Relaxed structures: Sc2IrPd3Si4

In Sc2IrPd3Si4, one Pd atom in 9 (4-fold site) was replaced by Ni, Ag or In. All runs used one cell of 30 atoms, in which the atoms and the lattice relaxed.

Sc2IrPd3Si4 (C222), relaxed in r2SCAN:
{"group": "C222", "cell": {"a": 5.517, "b": 5.521, "c": 10.457}, "sites": [["Ir", "2b", 0, 0.5, 0], ["Pd", "2a", 0, 0, 0], ["Pd", "4k", 0.25, 0.25, 0.6396], ["Sc", "4k", 0.25, 0.25, 0.2392], ["Si", "2c", 0, 0.5, 0.5], ["Si", "2d", 0, 0, 0.5], ["Si", "4k", 0.25, 0.25, 0.8637]]}

Sc2IrPd3Si4 (C222), relaxed in PBEsol:
{"group": "C222", "cell": {"a": 5.479, "b": 5.484, "c": 10.453}, "sites": [["Ir", "2b", 0, 0.5, 0], ["Pd", "2a", 0, 0, 0], ["Pd", "4k", 0.25, 0.25, 0.6401], ["Sc", "4k", 0.25, 0.25, 0.2372], ["Si", "2c", 0, 0.5, 0.5], ["Si", "2d", 0, 0, 0.5], ["Si", "4k", 0.25, 0.25, 0.8631]]}

Sc2IrPd3Si4 (C222), relaxed in HSE06:
{"group": "C222", "cell": {"a": 5.483, "b": 5.488, "c": 10.506}, "sites": [["Ir", "2b", 0, 0.5, 0], ["Pd", "2a", 0, 0, 0], ["Pd", "4k", 0.25, 0.25, 0.6408], ["Sc", "4k", 0.25, 0.25, 0.2386], ["Si", "2c", 0, 0.5, 0.5], ["Si", "2d", 0, 0, 0.5], ["Si", "4k", 0.25, 0.25, 0.8641]]}

Sc2IrPd3Si4 (C222), relaxed in HSE12s:
{"group": "C222", "cell": {"a": 5.469, "b": 5.474, "c": 10.514}, "sites": [["Ir", "2b", 0, 0.5, 0], ["Pd", "2a", 0, 0, 0], ["Pd", "4k", 0.25, 0.25, 0.6413], ["Sc", "4k", 0.25, 0.25, 0.238], ["Si", "2c", 0, 0.5, 0.5], ["Si", "2d", 0, 0, 0.5], ["Si", "4k", 0.25, 0.25, 0.8643]]}

Ni substituting for Pd (4-fold site) in Sc2IrPd3Si4 (C222), 1 in 9, relaxed in r2SCAN:
{"group": "C222", "cell": {"a": 5.476, "b": 16.43, "c": 10.498}, "sites": [["Ir", "2b", 0, 0.5, 0], ["Ir", "4g", 0, 0.1648, 0], ["Ni", "2a", 0, 0, 0], ["Pd", "4g", 0, 0.3338, 0], ["Pd", "4k", 0.25, 0.25, 0.3586], ["Pd", "8l", 0.2494, 0.4165, 0.6418], ["Sc", "4k", 0.25, 0.25, 0.7624], ["Sc", "8l", 0.2496, 0.4176, 0.2352], ["Si", "2c", 0, 0.5, 0.5], ["Si", "2d", 0, 0, 0.5], ["Si", "4h", 0, 0.1665, 0.5], ["Si", "4h", 0, 0.3333, 0.5], ["Si", "4k", 0.25, 0.25, 0.1353], ["Si", "8l", 0.24, 0.0798, 0.8662]]}

Ni substituting for Pd (4-fold site) in Sc2IrPd3Si4 (C222), 1 in 9, relaxed in PBEsol:
{"group": "C222", "cell": {"a": 5.439, "b": 16.319, "c": 10.498}, "sites": [["Ir", "2b", 0, 0.5, 0], ["Ir", "4g", 0, 0.1648, 0], ["Ni", "2a", 0, 0, 0], ["Pd", "4g", 0, 0.3338, 0], ["Pd", "4k", 0.25, 0.25, 0.3582], ["Pd", "8l", 0.2499, 0.4165, 0.6424], ["Sc", "4k", 0.25, 0.25, 0.765], ["Sc", "8l", 0.2485, 0.4173, 0.2334], ["Si", "2c", 0, 0.5, 0.5], ["Si", "2d", 0, 0, 0.5], ["Si", "4h", 0, 0.1666, 0.5], ["Si", "4h", 0, 0.3334, 0.5], ["Si", "4k", 0.25, 0.25, 0.136], ["Si", "8l", 0.2401, 0.0798, 0.8654]]}

Ni substituting for Pd (4-fold site) in Sc2IrPd3Si4 (C222), 1 in 9, relaxed in HSE06:
{"group": "C222", "cell": {"a": 5.44, "b": 16.328, "c": 10.559}, "sites": [["Ir", "2b", 0, 0.5, 0], ["Ir", "4g", 0, 0.1646, 0], ["Ni", "2a", 0, 0, 0], ["Pd", "4g", 0, 0.3336, 0], ["Pd", "4k", 0.25, 0.25, 0.3571], ["Pd", "8l", 0.2495, 0.4164, 0.6429], ["Sc", "4k", 0.25, 0.25, 0.7632], ["Sc", "8l", 0.2491, 0.4175, 0.235], ["Si", "2c", 0, 0.5, 0.5], ["Si", "2d", 0, 0, 0.5], ["Si", "4h", 0, 0.1667, 0.5], ["Si", "4h", 0, 0.3332, 0.5], ["Si", "4k", 0.25, 0.25, 0.1348], ["Si", "8l", 0.2408, 0.08, 0.8662]]}

Ni substituting for Pd (4-fold site) in Sc2IrPd3Si4 (C222), 1 in 9, relaxed in HSE12s:
{"group": "C222", "cell": {"a": 5.426, "b": 16.287, "c": 10.562}, "sites": [["Ir", "2b", 0, 0.5, 0], ["Ir", "4g", 0, 0.1644, 0], ["Ni", "2a", 0, 0, 0], ["Pd", "4g", 0, 0.3336, 0], ["Pd", "4k", 0.25, 0.25, 0.3568], ["Pd", "8l", 0.2498, 0.4165, 0.6434], ["Sc", "4k", 0.25, 0.25, 0.7638], ["Sc", "8l", 0.2487, 0.4173, 0.2348], ["Si", "2c", 0, 0.5, 0.5], ["Si", "2d", 0, 0, 0.5], ["Si", "4h", 0, 0.1666, 0.5], ["Si", "4h", 0, 0.3333, 0.5], ["Si", "4k", 0.25, 0.25, 0.1345], ["Si", "8l", 0.2414, 0.0801, 0.8665]]}

Ag substituting for Pd (4-fold site) in Sc2IrPd3Si4 (C222), 1 in 9, relaxed in r2SCAN:
{"group": "C222", "cell": {"a": 5.528, "b": 16.568, "c": 10.495}, "sites": [["Ag", "2a", 0, 0, 0], ["Ir", "2b", 0, 0.5, 0], ["Ir", "4g", 0, 0.166, 0], ["Pd", "4g", 0, 0.3332, 0], ["Pd", "4k", 0.25, 0.25, 0.3601], ["Pd", "8l", 0.2493, 0.0833, 0.638], ["Sc", "4k", 0.25, 0.25, 0.7622], ["Sc", "8l", 0.2499, 0.0844, 0.2416], ["Si", "2c", 0, 0.5, 0.5], ["Si", "2d", 0, 0, 0.5], ["Si", "4h", 0, 0.1672, 0.5], ["Si", "4h", 0, 0.3329, 0.5], ["Si", "4k", 0.25, 0.25, 0.1361], ["Si", "8l", 0.2419, 0.4143, 0.8604]]}

Ag substituting for Pd (4-fold site) in Sc2IrPd3Si4 (C222), 1 in 9, relaxed in PBEsol:
{"group": "C222", "cell": {"a": 5.483, "b": 16.445, "c": 10.506}, "sites": [["Ag", "2a", 0, 0, 0], ["Ir", "2b", 0, 0.5, 0], ["Ir", "4g", 0, 0.1659, 0], ["Pd", "4g", 0, 0.333, 0], ["Pd", "4k", 0.25, 0.25, 0.3595], ["Pd", "8l", 0.2497, 0.0833, 0.6388], ["Sc", "4k", 0.25, 0.25, 0.7642], ["Sc", "8l", 0.2492, 0.0842, 0.2386], ["Si", "2c", 0, 0.5, 0.5], ["Si", "2d", 0, 0, 0.5], ["Si", "4h", 0, 0.1671, 0.5], ["Si", "4h", 0, 0.333, 0.5], ["Si", "4k", 0.25, 0.25, 0.137], ["Si", "8l", 0.2422, 0.4143, 0.8598]]}

Ag substituting for Pd (4-fold site) in Sc2IrPd3Si4 (C222), 1 in 9, relaxed in HSE06:
{"group": "C222", "cell": {"a": 5.493, "b": 16.471, "c": 10.546}, "sites": [["Ag", "2a", 0, 0, 0], ["Ir", "2b", 0, 0.5, 0], ["Ir", "4g", 0, 0.1658, 0], ["Pd", "4g", 0, 0.3331, 0], ["Pd", "4k", 0.25, 0.25, 0.359], ["Pd", "8l", 0.2486, 0.0831, 0.6392], ["Sc", "4k", 0.25, 0.25, 0.763], ["Sc", "8l", 0.2494, 0.4153, 0.2416], ["Si", "2c", 0, 0.5, 0.5], ["Si", "2d", 0, 0, 0.5], ["Si", "4h", 0, 0.1672, 0.5], ["Si", "4h", 0, 0.3331, 0.5], ["Si", "4k", 0.25, 0.25, 0.1358], ["Si", "8l", 0.2411, 0.4139, 0.8604]]}

Ag substituting for Pd (4-fold site) in Sc2IrPd3Si4 (C222), 1 in 9, relaxed in HSE12s:
{"group": "C222", "cell": {"a": 5.483, "b": 16.434, "c": 10.545}, "sites": [["Ag", "2a", 0, 0, 0], ["Ir", "2b", 0, 0.5, 0], ["Ir", "4g", 0, 0.166, 0], ["Pd", "4g", 0, 0.3332, 0], ["Pd", "4k", 0.25, 0.25, 0.3585], ["Pd", "8l", 0.2488, 0.0832, 0.6396], ["Sc", "4k", 0.25, 0.25, 0.7631], ["Sc", "8l", 0.2499, 0.4155, 0.2411], ["Si", "2c", 0, 0.5, 0.5], ["Si", "2d", 0, 0, 0.5], ["Si", "4h", 0, 0.1672, 0.5], ["Si", "4h", 0, 0.333, 0.5], ["Si", "4k", 0.25, 0.25, 0.1355], ["Si", "8l", 0.2412, 0.414, 0.8607]]}

In substituting for Pd (4-fold site) in Sc2IrPd3Si4 (C222), 1 in 9, relaxed in r2SCAN:
{"group": "C222", "cell": {"a": 5.532, "b": 16.607, "c": 10.564}, "sites": [["In", "2a", 0, 0, 0], ["Ir", "2b", 0, 0.5, 0], ["Ir", "4g", 0, 0.1658, 0], ["Pd", "4g", 0, 0.3334, 0], ["Pd", "4k", 0.25, 0.25, 0.3587], ["Pd", "8l", 0.2495, 0.084, 0.6353], ["Sc", "4k", 0.25, 0.25, 0.7641], ["Sc", "8l", 0.2467, 0.084, 0.2422], ["Si", "2c", 0, 0.5, 0.5], ["Si", "2d", 0, 0, 0.5], ["Si", "4h", 0, 0.1684, 0.5], ["Si", "4h", 0, 0.3317, 0.5], ["Si", "4k", 0.25, 0.25, 0.1358], ["Si", "8l", 0.2331, 0.4119, 0.8552]]}

In substituting for Pd (4-fold site) in Sc2IrPd3Si4 (C222), 1 in 9, relaxed in PBEsol:
{"group": "C222", "cell": {"a": 5.489, "b": 16.458, "c": 10.586}, "sites": [["In", "2a", 0, 0, 0], ["Ir", "2b", 0, 0.5, 0], ["Ir", "4g", 0, 0.1656, 0], ["Pd", "4g", 0, 0.3331, 0], ["Pd", "4k", 0.25, 0.25, 0.3583], ["Pd", "8l", 0.2495, 0.0838, 0.6365], ["Sc", "4k", 0.25, 0.25, 0.7661], ["Sc", "8l", 0.2459, 0.084, 0.2392], ["Si", "2c", 0, 0.5, 0.5], ["Si", "2d", 0, 0, 0.5], ["Si", "4h", 0, 0.1681, 0.5], ["Si", "4h", 0, 0.332, 0.5], ["Si", "4k", 0.25, 0.25, 0.137], ["Si", "8l", 0.2322, 0.4116, 0.8546]]}

In substituting for Pd (4-fold site) in Sc2IrPd3Si4 (C222), 1 in 9, relaxed in HSE06:
{"group": "C222", "cell": {"a": 5.499, "b": 16.48, "c": 10.626}, "sites": [["In", "2a", 0, 0, 0], ["Ir", "2b", 0, 0.5, 0], ["Ir", "4g", 0, 0.1657, 0], ["Pd", "4g", 0, 0.3334, 0], ["Pd", "4k", 0.25, 0.25, 0.3574], ["Pd", "8l", 0.2491, 0.0839, 0.6366], ["Sc", "4k", 0.25, 0.25, 0.7651], ["Sc", "8l", 0.2465, 0.0842, 0.2416], ["Si", "2c", 0, 0.5, 0.5], ["Si", "2d", 0, 0, 0.5], ["Si", "4h", 0, 0.1684, 0.5], ["Si", "4h", 0, 0.3318, 0.5], ["Si", "4k", 0.25, 0.25, 0.1357], ["Si", "8l", 0.2328, 0.4118, 0.855]]}

In substituting for Pd (4-fold site) in Sc2IrPd3Si4 (C222), 1 in 9, relaxed in HSE12s:
{"group": "C222", "cell": {"a": 5.487, "b": 16.446, "c": 10.625}, "sites": [["In", "2a", 0, 0, 0], ["Ir", "2b", 0, 0.5, 0], ["Ir", "4g", 0, 0.1658, 0], ["Pd", "4g", 0, 0.3335, 0], ["Pd", "4k", 0.25, 0.25, 0.3568], ["Pd", "8l", 0.2493, 0.0839, 0.637], ["Sc", "4k", 0.25, 0.25, 0.7651], ["Sc", "8l", 0.2462, 0.084, 0.2413], ["Si", "2c", 0, 0.5, 0.5], ["Si", "2d", 0, 0, 0.5], ["Si", "4h", 0, 0.1684, 0.5], ["Si", "4h", 0, 0.3317, 0.5], ["Si", "4k", 0.25, 0.25, 0.1353], ["Si", "8l", 0.2328, 0.4119, 0.8553]]}
